Relaxed crystal structures

BaCdGe (P63/mmc), relaxed in PBE:
{"group": "P6_3/mmc", "cell": {"a": 4.742, "c": 9.623}, "sites": [["Ba", "2a", 0, 0, 0], ["Cd", "2c", "1/3", "2/3", 0.25], ["Ge", "2d", "1/3", "2/3", 0.75]]}

GeIrI (Pca21), relaxed in PBE:
{"group": "Pca2_1", "cell": {"a": 6.331, "b": 6.499, "c": 6.292}, "sites": [["Ir", "4a", 0.022, 0.22, 0], ["Ge", "4a", 0.6403, 0.9038, 0.6471], ["I", "4a", 0.3774, 0.63, 0.3847]]}

LiHfIrGe (F-43m), relaxed in PBE:
{"group": "F-43m", "cell": {"a": 6.261}, "sites": [["Hf", "4a", 0, 0, 0], ["Ge", "4b", 0.5, 0.5, 0.5], ["Ir", "4c", 0.25, 0.25, 0.25], ["Li", "4d", 0.75, 0.75, 0.75]]}

CsGeI3 (R3m), relaxed in PBE:
{"group": "R3m", "cell": {"a": 8.512, "c": 10.941}, "sites": [["Cs", "3a", 0, 0, 0], ["Ge", "3a", 0, 0, 0.4706], ["I", "9b", 0.1643, 0.8357, 0.3448]]}
